Relaxed surfaces of Ca2Pd5P2 (P4/mmm)

Miller indices refer to the conventional cell with roughly a = 4.2 Å, c = 8.8 Å. A slab's termination, or an adsorbate's site, needn't be the most stable one. Unless it was free, the lattice is the bulk crystal's, which may come from another functional.

A (001) slab with C added as an adsorbate (1 C, 4 Ca, 4 P and 10 Pd atoms), relaxed in RPBE with the first 11 atoms held:
19
Lattice="5.9844 0 0 0 5.9844 0 0 0 23.882" pbc="T T F"
Ca 0 0 6.597
P 2.992 0 7.472
P 0 2.992 7.472
Pd 1.546 1.546 8.561
Pd 4.439 1.546 8.561
Pd 1.546 4.439 8.561
Pd 4.439 4.439 8.561
Ca 0 0 10.601
Pd 2.992 0 10.691
Pd 0 2.992 10.691
Ca 2.992 2.992 10.781
C 3.062 0 12.737
Pd 4.536 1.511 12.807
Pd 4.536 4.473 12.807
Pd 1.4 1.509 12.911
Pd 1.4 4.475 12.911
P 5.934 2.992 14.143
P 2.686 0 14.497
Ca 2.985 2.992 14.96

A (001) slab with C added as an adsorbate (1 C, 4 Ca, 4 P and 10 Pd atoms), relaxed in RPBE with the first 11 atoms held:
19
Lattice="5.9844 0 0 0 5.9844 0 0 0 23.882" pbc="T T F"
Ca 0 0 6.597
P 2.992 0 7.472
P 0 2.992 7.472
Pd 1.546 1.546 8.561
Pd 4.439 1.546 8.561
Pd 1.546 4.439 8.561
Pd 4.439 4.439 8.561
Ca 0 0 10.601
Pd 2.992 0 10.691
Pd 0 2.992 10.691
Ca 2.992 2.992 10.781
Pd 4.457 1.352 12.752
Pd 4.457 4.632 12.752
Pd 1.68 1.356 12.971
Pd 1.68 4.628 12.971
P 5.927 2.992 13.122
P 3.203 0 14.316
C 1.134 2.992 14.363
Ca 3.361 2.992 15.059

A (001) slab (4 Ca, 4 P and 10 Pd atoms), relaxed in RPBE with the first 11 atoms held:
18
Lattice="5.9844 0 0 0 5.9844 0 0 0 23.882" pbc="T T F"
Ca 0 0 6.597
P 2.992 0 7.472
P 0 2.992 7.472
Pd 1.546 1.546 8.561
Pd 4.439 1.546 8.561
Pd 1.546 4.439 8.561
Pd 4.439 4.439 8.561
Ca 0 0 10.601
Pd 2.992 0 10.691
Pd 0 2.992 10.691
Ca 2.992 2.992 10.781
Pd 1.448 1.448 12.82
Pd 4.536 1.447 12.819
Pd 1.448 4.537 12.82
Pd 4.536 4.537 12.819
P 2.992 0 13.908
P 0 2.992 13.905
Ca 2.993 2.992 14.783

A (001) slab (4 Ca, 4 P and 10 Pd atoms), relaxed in RPBE:
18
Lattice="5.9844 0 0 0 5.9844 0 0 0 23.882" pbc="T T F"
Ca 0 0 7.847
P 2.992 0 8.722
P 0 2.992 8.722
Pd 1.546 1.546 9.811
Pd 4.439 1.546 9.811
Pd 1.546 4.439 9.811
Pd 4.439 4.439 9.811
Ca 0 0 11.851
Pd 2.992 0 11.941
Pd 0 2.992 11.941
Ca 2.992 2.992 12.031
Pd 1.447 1.447 14.071
Pd 4.538 1.447 14.071
Pd 1.447 4.538 14.071
Pd 4.538 4.538 14.071
P 2.992 0 15.16
P 0 2.992 15.16
Ca 2.992 2.992 16.035

A (001) slab with H added as an adsorbate (8 Ca, 1 H, 8 P and 20 Pd atoms), relaxed in RPBE with the first 22 atoms held:
37
Lattice="5.9844 5.9844 0 -5.9844 5.9844 0 0 0 23.882" pbc="T T F"
Ca 0 0 6.597
Ca 0 5.984 6.597
P 0 2.992 7.472
P -2.992 5.984 7.472
P 2.992 5.984 7.472
P 0 8.977 7.472
Pd -1.546 1.546 8.561
Pd 1.546 1.546 8.561
Pd -4.439 4.439 8.561
Pd -1.546 4.439 8.561
Pd 1.546 4.439 8.561
Pd 4.439 4.439 8.561
Pd -1.546 7.53 8.561
Pd 1.546 7.53 8.561
Ca 0 0 10.601
Ca 0 5.984 10.601
Pd 0 2.992 10.691
Pd -2.992 5.984 10.691
Pd 2.992 5.984 10.691
Pd 0 8.977 10.691
Ca -2.992 2.992 10.781
Ca 2.992 2.992 10.781
Pd -1.466 1.466 12.825
Pd 1.466 1.466 12.825
Pd -4.518 4.518 12.825
Pd 4.518 4.518 12.825
Pd -1.425 4.56 12.864
Pd 1.425 4.56 12.864
Pd -1.425 7.409 12.864
Pd 1.425 7.409 12.864
H 0 5.984 12.99
P 0 2.947 13.952
P -3.038 5.984 13.952
P 3.038 5.984 13.952
P 0 9.022 13.952
Ca -2.992 2.992 14.826
Ca 2.992 2.992 14.826

A (001) slab (8 Ca, 8 P and 20 Pd atoms), relaxed in RPBE with the first 22 atoms held:
36
Lattice="5.9844 5.9844 0 -5.9844 5.9844 0 0 0 23.882" pbc="T T F"
Ca 0 0 6.597
Ca 0 5.984 6.597
P 0 2.992 7.472
P -2.992 5.984 7.472
P 2.992 5.984 7.472
P 0 8.977 7.472
Pd -1.546 1.546 8.561
Pd 1.546 1.546 8.561
Pd -4.439 4.439 8.561
Pd -1.546 4.439 8.561
Pd 1.546 4.439 8.561
Pd 4.439 4.439 8.561
Pd -1.546 7.53 8.561
Pd 1.546 7.53 8.561
Ca 0 0 10.601
Ca 0 5.984 10.601
Pd 0 2.992 10.691
Pd -2.992 5.984 10.691
Pd 2.992 5.984 10.691
Pd 0 8.977 10.691
Ca -2.992 2.992 10.781
Ca 2.992 2.992 10.781
Pd -1.655 4.53 12.913
Pd 1.655 4.53 12.913
Pd -4.496 4.725 12.884
Pd 4.496 4.725 12.884
Pd -1.489 7.244 12.884
Pd 1.489 7.244 12.884
Pd -4.33 7.439 12.913
Pd 4.33 7.439 12.913
P 0 2.992 13.053
P 0 8.977 13.064
P -2.992 5.984 14.355
P 2.992 5.984 14.355
Ca -2.769 8.977 14.841
Ca 2.769 8.977 14.841

A (001) slab with CO added as an adsorbate (1 C, 8 Ca, 1 O, 8 P and 20 Pd atoms), relaxed in RPBE with the first 22 atoms held:
38
Lattice="5.9844 5.9844 0 -5.9844 5.9844 0 0 0 23.882" pbc="T T F"
Ca 0 0 6.597
Ca 0 5.984 6.597
P 0 2.992 7.472
P -2.992 5.984 7.472
P 2.992 5.984 7.472
P 0 8.977 7.472
Pd -1.546 1.546 8.561
Pd 1.546 1.546 8.561
Pd -4.439 4.439 8.561
Pd -1.546 4.439 8.561
Pd 1.546 4.439 8.561
Pd 4.439 4.439 8.561
Pd -1.546 7.53 8.561
Pd 1.546 7.53 8.561
Ca 0 0 10.601
Ca 0 5.984 10.601
Pd 0 2.992 10.691
Pd -2.992 5.984 10.691
Pd 2.992 5.984 10.691
Pd 0 8.977 10.691
Ca -2.992 2.992 10.781
Ca 2.992 2.992 10.781
Pd 4.477 4.614 12.787
Pd -4.469 4.758 12.795
Pd 1.516 7.211 12.795
Pd -1.507 7.355 12.787
Pd 1.518 1.529 12.886
Pd -1.485 4.532 12.887
Pd 1.518 4.456 12.886
Pd 4.5 7.437 12.887
P 0.107 8.977 13.214
P -0.027 2.992 13.848
P -2.957 6.012 14.114
P 3.028 5.957 14.114
Ca -2.819 8.977 14.907
Ca 2.775 8.977 14.86
C 0.375 8.977 15.787
O -0.673 8.977 16.344

A (001) slab with CO added as an adsorbate (1 C, 8 Ca, 1 O, 8 P and 20 Pd atoms), relaxed in RPBE with the first 22 atoms held:
38
Lattice="5.9844 5.9844 0 -5.9844 5.9844 0 0 0 23.882" pbc="T T F"
Ca 0 0 6.597
Ca 0 5.984 6.597
P 0 2.992 7.472
P -2.992 5.984 7.472
P 2.992 5.984 7.472
P 0 8.977 7.472
Pd -1.546 1.546 8.561
Pd 1.546 1.546 8.561
Pd -4.439 4.439 8.561
Pd -1.546 4.439 8.561
Pd 1.546 4.439 8.561
Pd 4.439 4.439 8.561
Pd -1.546 7.53 8.561
Pd 1.546 7.53 8.561
Ca 0 0 10.601
Ca 0 5.984 10.601
Pd 0 2.992 10.691
Pd -2.992 5.984 10.691
Pd 2.992 5.984 10.691
Pd 0 8.977 10.691
Ca -2.992 2.992 10.781
Ca 2.992 2.992 10.781
Pd 1.454 1.454 12.825
Pd -1.443 4.541 12.817
Pd 1.453 4.529 12.828
Pd 4.532 4.532 12.815
Pd -1.456 7.438 12.828
Pd 1.446 7.43 12.83
Pd 4.539 7.428 12.824
Pd 1.443 10.523 12.824
P -0.003 2.992 13.897
P -2.992 5.982 13.897
P 2.996 5.977 13.9
P -0.007 8.981 13.9
Ca -2.988 2.996 14.801
Ca 3.006 3.006 14.881
C 4.433 4.433 16.524
O 5.118 5.118 17.148

A (001) slab with H added as an adsorbate (8 Ca, 1 H, 8 P and 20 Pd atoms), relaxed in RPBE with the first 22 atoms held:
37
Lattice="5.9844 5.9844 0 -5.9844 5.9844 0 0 0 23.882" pbc="T T F"
Ca 0 0 6.597
Ca 0 5.984 6.597
P 0 2.992 7.472
P -2.992 5.984 7.472
P 2.992 5.984 7.472
P 0 8.977 7.472
Pd -1.546 1.546 8.561
Pd 1.546 1.546 8.561
Pd -4.439 4.439 8.561
Pd -1.546 4.439 8.561
Pd 1.546 4.439 8.561
Pd 4.439 4.439 8.561
Pd -1.546 7.53 8.561
Pd 1.546 7.53 8.561
Ca 0 0 10.601
Ca 0 5.984 10.601
Pd 0 2.992 10.691
Pd -2.992 5.984 10.691
Pd 2.992 5.984 10.691
Pd 0 8.977 10.691
Ca -2.992 2.992 10.781
Ca 2.992 2.992 10.781
Pd -4.515 4.796 12.897
Pd 4.524 4.788 12.89
Pd -1.461 7.182 12.89
Pd 1.47 7.173 12.898
P 0.004 2.992 13.001
P 0.01 8.977 12.972
Pd -1.746 4.44 13.06
Pd 1.754 4.437 13.057
Pd -4.231 7.532 13.057
Pd 4.239 7.529 13.06
P -2.985 5.99 14.365
P 3 5.978 14.364
Ca -1.978 8.976 15.188
Ca 1.995 8.977 15.186
H 0.01 8.976 16.278

A (001) slab with H added as an adsorbate (8 Ca, 1 H, 8 P and 20 Pd atoms), relaxed in RPBE with the first 22 atoms held:
37
Lattice="5.9844 5.9844 0 -5.9844 5.9844 0 0 0 23.882" pbc="T T F"
Ca 0 0 6.597
Ca 0 5.984 6.597
P 0 2.992 7.472
P -2.992 5.984 7.472
P 2.992 5.984 7.472
P 0 8.977 7.472
Pd -1.546 1.546 8.561
Pd 1.546 1.546 8.561
Pd -4.439 4.439 8.561
Pd -1.546 4.439 8.561
Pd 1.546 4.439 8.561
Pd 4.439 4.439 8.561
Pd -1.546 7.53 8.561
Pd 1.546 7.53 8.561
Ca 0 0 10.601
Ca 0 5.984 10.601
Pd 0 2.992 10.691
Pd -2.992 5.984 10.691
Pd 2.992 5.984 10.691
Pd 0 8.977 10.691
Ca -2.992 2.992 10.781
Ca 2.992 2.992 10.781
Pd -1.601 4.406 12.95
Pd 1.643 4.855 12.903
Pd -1.636 7.099 12.898
Pd -1.514 1.558 12.953
P 0.275 3.07 13.014
Pd 4.544 4.864 13.006
Pd -4.516 7.11 13.01
Pd 1.61 7.562 12.977
P -0.278 8.873 13.011
Pd 1.494 10.412 12.988
H 0.146 11.77 13.141
P -2.988 5.838 14.405
P 3.013 6.116 14.4
Ca -2.982 8.974 14.719
Ca -2.941 2.984 15.047

A (001) slab with H added as an adsorbate (8 Ca, 1 H, 8 P and 20 Pd atoms), relaxed in RPBE with the first 22 atoms held:
37
Lattice="5.9844 5.9844 0 -5.9844 5.9844 0 0 0 23.882" pbc="T T F"
Ca 0 0 6.597
Ca 0 5.984 6.597
P 0 2.992 7.472
P -2.992 5.984 7.472
P 2.992 5.984 7.472
P 0 8.976 7.472
Pd -1.546 1.545 8.561
Pd 1.546 1.545 8.561
Pd -4.439 4.439 8.561
Pd -1.546 4.439 8.561
Pd 1.546 4.439 8.561
Pd 4.439 4.439 8.561
Pd -1.546 7.53 8.561
Pd 1.546 7.53 8.561
Ca 0 0 10.601
Ca 0 5.984 10.601
Pd 0 2.992 10.691
Pd -2.992 5.984 10.691
Pd 2.992 5.984 10.691
Pd 0 8.976 10.691
Ca -2.992 2.992 10.781
Ca 2.992 2.992 10.781
Pd -1.515 4.702 12.836
Pd 1.516 4.732 12.833
Pd -4.469 7.236 12.833
Pd 4.469 7.267 12.836
Pd -4.45 4.489 12.881
Pd 4.453 4.508 12.887
Pd -1.531 7.461 12.887
Pd 1.534 7.479 12.881
P 0.023 2.992 13.073
P -0.006 8.976 13.785
P -2.988 5.979 14.257
P 2.997 5.99 14.257
Ca -2.858 2.992 14.808
Ca 2.837 2.992 14.794
H -0.009 8.976 15.255

A (001) slab (8 Ca, 8 P and 20 Pd atoms), relaxed in RPBE with the first 22 atoms held:
36
Lattice="5.9844 5.9844 0 -5.9844 5.9844 0 0 0 23.882" pbc="T T F"
Ca 0 0 6.597
Ca 0 5.984 6.597
P 0 2.992 7.472
P -2.992 5.984 7.472
P 2.992 5.984 7.472
P 0 8.977 7.472
Pd -1.546 1.546 8.561
Pd 1.546 1.546 8.561
Pd -4.439 4.439 8.561
Pd -1.546 4.439 8.561
Pd 1.546 4.439 8.561
Pd 4.439 4.439 8.561
Pd -1.546 7.53 8.561
Pd 1.546 7.53 8.561
Ca 0 0 10.601
Ca 0 5.984 10.601
Pd 0 2.992 10.691
Pd -2.992 5.984 10.691
Pd 2.992 5.984 10.691
Pd 0 8.977 10.691
Ca -2.992 2.992 10.781
Ca 2.992 2.992 10.781
Pd -4.424 4.449 12.922
Pd -1.559 4.448 12.923
Pd 1.547 4.824 12.909
Pd 4.44 4.823 12.905
Pd -4.437 7.145 12.909
Pd -1.545 7.146 12.906
Pd 1.561 7.52 12.922
Pd 4.426 7.521 12.923
P 0.231 2.992 13.037
P -0.228 8.977 13.039
P -2.99 5.872 14.361
P 2.995 6.097 14.361
Ca -2.99 8.976 14.696
Ca 2.984 8.977 14.983

A (001) slab (8 Ca, 8 P and 20 Pd atoms), relaxed in r2SCAN:
36
Lattice="5.8569 0 0 0 5.8569 0 0 0 32.5112" pbc="T T F"
Ca 0 0 7.759
P 2.928 0 8.63
P 0 2.928 8.63
Pd 1.497 1.497 9.771
Pd 4.36 1.497 9.771
Pd 1.497 4.36 9.771
Pd 4.36 4.36 9.771
Ca 0 0 11.826
Pd 2.928 0 11.863
Pd 0 2.928 11.863
Ca 2.928 2.928 11.895
Pd 1.461 1.461 13.956
Pd 4.396 1.461 13.956
Pd 1.461 4.396 13.956
Pd 4.396 4.396 13.956
P 2.928 0 15.149
P 0 2.928 15.149
Ca 0 0 16.257
Ca 2.928 2.928 16.254
P 2.928 0 17.362
P 0 2.928 17.362
Pd 1.467 1.467 18.555
Pd 4.39 1.467 18.555
Pd 1.467 4.39 18.555
Pd 4.39 4.39 18.555
Ca 0 0 20.616
Pd 2.928 0 20.648
Pd 0 2.928 20.648
Ca 2.928 2.928 20.685
Pd 1.431 1.431 22.74
Pd 4.426 1.431 22.74
Pd 1.431 4.426 22.74
Pd 4.426 4.426 22.74
P 2.928 0 23.882
P 0 2.928 23.882
Ca 2.928 2.928 24.752

A (001) slab (4 Ca, 4 P and 10 Pd atoms), relaxed in r2SCAN with the first 9 atoms held:
18
Lattice="4.1414 0 0 0 4.1414 0 0 0 31.4174" pbc="T T F"
Ca 0 0 11.883
Pd 2.071 2.071 11.883
Pd 2.071 0 13.967
Pd 0 2.071 13.967
P 2.071 2.071 15.162
Ca 0 0 16.256
P 2.071 2.071 17.349
Pd 2.071 0 18.544
Pd 0 2.071 18.544
Ca 0 0 7.742
P 2.071 2.071 8.519
Pd 2.071 0 9.812
Pd 0 2.071 9.812
Ca 0 0 20.628
Pd 2.071 2.071 20.644
Pd 2.071 0 22.725
Pd 0 2.071 22.725
P 2.071 2.071 23.699

A (113) slab (20 Ca, 20 P and 50 Pd atoms), relaxed in r2SCAN:
90
Lattice="5.8569 0 0 0 24.7925 0 0 0 25.3501" pbc="T T F"
Ca 0 3.259 7.622
Pd 1.574 18.551 8.061
Pd 4.283 18.551 8.061
P 2.928 3.986 8.172
Pd 1.427 5.799 8.231
Pd 4.43 5.799 8.231
Ca 0 20.91 8.244
Ca 2.928 8.258 8.286
P 0 0.42 8.648
Pd 2.928 20.874 8.727
Pd 0 8.22 8.752
P 2.928 12.566 8.775
P 0 17.127 8.815
Pd 1.486 10.733 9.114
Pd 4.37 10.733 9.114
Pd 1.424 23.339 9.071
Pd 4.433 23.339 9.071
Ca 2.928 1.135 9.379
Ca 0 13.401 9.402
Pd 1.499 3.67 10.165
Pd 4.358 3.67 10.165
Pd 1.475 15.979 10.17
Pd 4.382 15.979 10.17
P 2.928 14.107 10.313
P 0 1.851 10.366
Pd 2.928 6.193 10.638
Ca 2.928 18.57 10.589
Pd 0 18.653 10.601
Ca 0 6.145 10.681
P 2.928 22.912 10.811
P 0 10.501 10.91
Pd 1.511 8.65 11.083
Pd 4.346 8.65 11.083
Pd 1.412 21.094 11.066
Pd 4.445 21.094 11.066
Ca 0 23.772 11.633
Ca 2.928 11.304 11.671
Pd 1.484 1.608 12.185
Pd 4.373 1.608 12.185
Pd 1.474 13.967 12.206
Pd 4.383 13.967 12.206
P 0 12.112 12.381
P 2.928 24.525 12.355
Pd 0 4.095 12.675
Ca 2.928 4.095 12.675
Ca 0 16.491 12.675
Pd 2.928 16.491 12.675
P 2.928 8.457 12.996
P 0 20.87 12.969
Pd 1.474 19.015 13.145
Pd 4.383 19.015 13.145
Pd 1.484 6.581 13.165
Pd 4.373 6.581 13.165
Ca 0 9.21 13.717
Ca 2.928 21.678 13.68
Pd 1.412 11.888 14.285
Pd 4.445 11.888 14.285
Pd 1.511 24.332 14.267
Pd 4.346 24.332 14.267
P 0 22.481 14.44
P 2.928 10.07 14.539
Ca 0 2.044 14.669
Pd 2.928 1.996 14.712
Pd 0 14.329 14.749
Ca 2.928 14.412 14.761
P 0 6.339 14.984
P 2.928 18.875 15.038
Pd 1.499 4.519 15.186
Pd 4.358 4.519 15.186
Pd 1.475 17.003 15.18
Pd 4.382 17.003 15.18
Ca 0 19.581 15.948
Ca 2.928 7.054 15.971
Pd 1.486 22.249 16.237
Pd 4.37 22.249 16.237
Pd 1.424 9.643 16.279
Pd 4.433 9.643 16.279
P 0 15.855 16.535
Pd 2.928 12.108 16.623
P 2.928 20.415 16.575
Pd 0 24.762 16.599
P 0 7.77 16.702
Pd 1.427 2.391 17.119
Pd 4.43 2.391 17.119
Ca 0 12.072 17.106
Ca 2.928 24.724 17.064
P 2.928 4.203 17.178
Pd 1.574 14.431 17.289
Pd 4.283 14.431 17.289
Ca 0 4.93 17.728

A (102) slab (16 Ca, 16 P and 40 Pd atoms), relaxed in r2SCAN:
72
Lattice="8.2829 0 0 4.1414 12.0454 0 0 0 27.188" pbc="T T F"
Pd 10.354 10.775 7.65
Pd 6.212 1.534 7.837
Pd 6.212 4.401 7.892
P 6.212 6.75 8.256
P 2.071 5.467 8.8
Ca 4.035 2.946 8.928
Ca 8.389 2.946 8.928
Ca 4.186 8.878 8.964
Ca 8.239 8.878 8.964
Pd 4.151 11.989 9.118
Pd 8.273 11.989 9.118
Pd 4.246 5.879 9.218
Pd 8.178 5.879 9.218
P 6.212 11.118 9.711
P 10.354 11.109 9.846
Pd 2.071 1.341 10.518
Pd 6.212 1.392 10.523
Pd 10.354 7.202 10.552
Pd 2.071 4.208 10.72
Pd 6.212 4.264 10.663
Pd 6.212 7.248 10.655
P 6.212 9.534 11.272
P 10.354 9.455 11.287
Pd 4.137 2.757 12.014
Pd 8.287 2.757 12.014
Ca 4.16 5.712 12.134
Ca 8.264 5.712 12.134
Pd 4.139 8.631 12.091
Pd 8.285 8.631 12.091
Ca 4.148 11.73 12.09
Ca 8.277 11.73 12.09
P 6.212 1.905 12.831
P 2.071 1.929 12.863
Pd 2.071 4.2 13.595
Pd 6.212 4.175 13.577
Pd 6.212 7.118 13.607
Pd 10.354 7.121 13.581
Pd 6.212 10.039 13.593
Pd 10.354 10.065 13.611
P 2.071 0.265 14.325
P 6.212 0.289 14.357
Ca 4.135 2.509 15.098
Ca 8.289 2.509 15.098
Pd 4.144 5.608 15.097
Pd 8.281 5.608 15.097
Ca 4.123 8.527 15.054
Ca 8.302 8.527 15.054
Pd 4.146 11.482 15.174
Pd 8.279 11.482 15.174
P 2.071 4.705 15.916
P 6.212 4.784 15.901
Pd 10.354 6.991 16.533
Pd 6.212 10.031 16.468
Pd 10.354 9.975 16.525
Pd 6.212 7.037 16.636
Pd 6.212 0.802 16.665
Pd 2.071 0.853 16.67
P 6.212 3.13 17.342
P 2.071 3.121 17.477
Pd 4.037 8.36 17.97
Pd 8.387 8.36 17.97
Pd 4.132 2.25 18.07
Pd 8.293 2.25 18.07
Ca 4.097 5.361 18.224
Ca 8.327 5.361 18.224
Ca 4.248 11.293 18.26
Ca 8.177 11.293 18.26
P 6.212 8.772 18.388
P 10.354 7.489 18.932
Pd 10.354 9.838 19.296
Pd 6.212 0.66 19.351
Pd 6.212 3.464 19.538

A (112) slab (10 Ca, 10 P and 25 Pd atoms), relaxed in r2SCAN:
45
Lattice="5.8569 0 0 0 10.5256 0 0 0 25.9701" pbc="T T F"
P 0 1.122 7.5
Ca 0 7.227 7.882
Ca 2.928 2.053 8.011
Pd 1.437 9.867 8.15
Pd 4.42 9.867 8.15
Pd 1.506 4.743 8.288
Pd 4.351 4.743 8.288
Pd 2.928 7.236 8.296
P 0 2.963 8.649
P 2.928 9.942 9.946
Ca 0 0.386 10.542
Pd 1.423 8.175 10.487
Pd 4.434 8.175 10.487
Pd 1.454 3.075 10.585
Pd 4.403 3.075 10.585
Ca 2.928 5.632 10.622
Pd 0 5.663 10.576
P 2.928 1.275 11.103
P 0 8.346 12.387
Pd 1.468 1.468 13.003
Pd 4.389 1.468 13.003
Ca 0 4.008 12.985
Pd 2.928 4.008 12.985
Pd 1.468 6.547 12.967
Pd 4.389 6.547 12.967
Ca 2.928 9.27 12.985
P 0 10.195 13.583
P 2.928 6.74 14.868
Ca 2.928 2.383 15.348
Pd 0 2.352 15.395
Pd 1.454 4.94 15.385
Pd 4.403 4.94 15.385
Ca 0 7.629 15.429
Pd 1.423 10.366 15.483
Pd 4.434 10.366 15.483
P 2.928 8.599 16.025
P 0 5.052 17.321
Pd 2.928 0.779 17.674
Pd 1.506 3.272 17.682
Pd 4.351 3.272 17.682
Pd 1.437 8.674 17.82
Pd 4.42 8.674 17.82
Ca 2.928 5.962 17.959
Ca 0 0.788 18.088
P 0 6.893 18.47
